Relaxed structures: Fm-3m Pt(111) on P63/mmc Hf(0001)

9 cells of Pt(111) on 7 of Hf(0001), with [01-1] along [5-4-10]; the film is strained by +0.9% and +0.9% in the plane and −1.0% along its normal. The learned potential PET-MAD placed the film on the substrate, for up to three pairs of terminations. DFT then relaxed up to 6 Å on each side of the interface, with the rest of the substrate held and the rest of the film rigid, and the same atoms of each slab alone.

The interface (Hf35Pt54), relaxed in r2SCAN+rVV10:
89
Lattice="-1.5914 8.269 0 -6.3655 -5.5126 0 0 0 38.4" pbc="T T F"
Hf -6.369 -1.838 7.438
Hf -3.186 -1.838 7.438
Hf -4.778 0.919 7.438
Hf -1.595 0.919 7.438
Hf -6.369 3.675 7.438
Hf -3.186 3.675 7.438
Hf -1.595 6.431 7.438
Hf -6.366 -3.676 9.859
Hf -4.775 -0.92 9.859
Hf -1.592 -0.92 9.859
Hf -6.366 1.836 9.859
Hf -3.183 1.836 9.859
Hf -4.775 4.593 9.859
Hf -1.592 4.593 9.859
Hf -6.365 -1.837 12.422
Hf -3.183 -1.837 12.422
Hf -4.774 0.919 12.422
Hf -1.591 0.919 12.422
Hf -6.365 3.675 12.422
Hf -3.183 3.675 12.422
Hf -1.591 6.431 12.422
Hf -6.373 -3.667 14.932
Hf -1.57 -0.923 14.935
Hf -3.199 1.831 14.947
Hf -6.367 1.871 14.932
Hf -4.766 -0.911 14.975
Hf -4.775 4.639 14.954
Hf -1.545 4.6 14.954
Hf -6.331 -1.95 17.44
Hf -3.106 -1.768 17.444
Hf -4.879 0.946 17.426
Hf -1.629 0.936 17.434
Hf -6.322 3.685 17.435
Hf -3.176 3.676 17.361
Hf -1.597 6.383 17.445
Pt -6.005 -3.97 19.634
Pt -1.481 -0.47 19.642
Pt -2.09 2.526 19.583
Pt -4.721 3.275 19.578
Pt -2.788 5.189 19.59
Pt -4.001 0.479 19.732
Pt -6.787 1.654 19.651
Pt -3.945 -2.268 19.763
Pt -6.408 -0.989 19.763
Pt -6.899 -2.704 21.996
Pt -2.193 -1.85 21.995
Pt -4.8 -0.904 22.048
Pt -2.581 0.943 22.02
Pt -5.253 1.808 21.991
Pt -7.948 2.757 21.993
Pt -3.184 3.677 21.989
Pt -5.847 4.521 22.019
Pt -1.138 5.567 22.026
Pt -5.304 -2.464 24.266
Pt -3.195 -0.611 24.265
Pt -5.854 0.304 24.271
Pt -1.046 1.225 24.266
Pt -3.706 2.134 24.265
Pt -6.369 3.031 24.266
Pt -1.597 3.979 24.267
Pt -4.254 4.883 24.264
Pt -2.16 6.74 24.265
Pt -5.86 -4.05 26.492
Pt -3.739 -2.213 26.492
Pt -6.391 -1.294 26.492
Pt -1.617 -0.375 26.492
Pt -4.269 0.543 26.492
Pt -6.921 1.462 26.492
Pt -2.147 2.381 26.492
Pt -4.799 3.3 26.492
Pt -2.678 5.137 26.492
Pt -4.8 -0.985 28.716
Pt -2.678 0.853 28.716
Pt -5.33 1.772 28.716
Pt -0.556 2.69 28.716
Pt -3.209 3.609 28.716
Pt -5.861 4.528 28.716
Pt -1.087 5.447 28.716
Pt -3.739 6.365 28.716
Pt -1.617 8.203 28.716
Pt -5.333 -2.512 30.98
Pt -3.211 -0.674 30.98
Pt -5.863 0.245 30.98
Pt -1.089 1.163 30.98
Pt -3.741 2.082 30.98
Pt -6.393 3.001 30.98
Pt -1.619 3.92 30.98
Pt -4.272 4.839 30.98
Pt -2.15 6.676 30.98

The strained slab of Fm-3m Pt(111) alone (Pt54), relaxed in r2SCAN+rVV10:
54
Lattice="-1.5914 8.269 0 -6.3655 -5.5126 0 0 0 25.6" pbc="T T F"
Pt -5.786 -3.869 7.22
Pt -3.664 -2.031 7.22
Pt -6.317 -1.112 7.22
Pt -1.543 -0.194 7.221
Pt -4.195 0.725 7.22
Pt -6.847 1.644 7.221
Pt -2.073 2.563 7.22
Pt -4.725 3.482 7.22
Pt -2.604 5.319 7.22
Pt -6.326 -5.428 9.485
Pt -4.204 -3.59 9.485
Pt -6.857 -2.672 9.485
Pt -2.083 -1.753 9.485
Pt -4.735 -0.834 9.485
Pt -7.387 0.085 9.485
Pt -2.613 1.003 9.485
Pt -5.265 1.922 9.485
Pt -3.143 3.76 9.485
Pt -5.278 -2.402 11.697
Pt -3.156 -0.565 11.698
Pt -5.808 0.354 11.698
Pt -1.034 1.273 11.698
Pt -3.686 2.191 11.697
Pt -6.338 3.11 11.698
Pt -1.564 4.029 11.697
Pt -4.217 4.948 11.697
Pt -2.095 6.785 11.698
Pt -5.829 -3.994 13.912
Pt -3.707 -2.157 13.912
Pt -6.36 -1.238 13.912
Pt -1.585 -0.319 13.912
Pt -4.238 0.599 13.912
Pt -6.89 1.518 13.912
Pt -2.116 2.437 13.912
Pt -4.768 3.356 13.912
Pt -2.646 5.193 13.912
Pt -6.891 -2.766 16.136
Pt -4.769 -0.929 16.136
Pt -7.421 -0.01 16.136
Pt -2.647 0.909 16.136
Pt -5.299 1.828 16.136
Pt -7.951 2.746 16.136
Pt -3.177 3.665 16.136
Pt -5.83 4.584 16.136
Pt -3.708 6.421 16.136
Pt -5.301 -2.456 18.4
Pt -3.18 -0.618 18.4
Pt -5.832 0.301 18.4
Pt -1.058 1.22 18.4
Pt -3.71 2.138 18.4
Pt -6.362 3.057 18.4
Pt -1.588 3.976 18.4
Pt -4.24 4.895 18.4
Pt -2.119 6.732 18.4
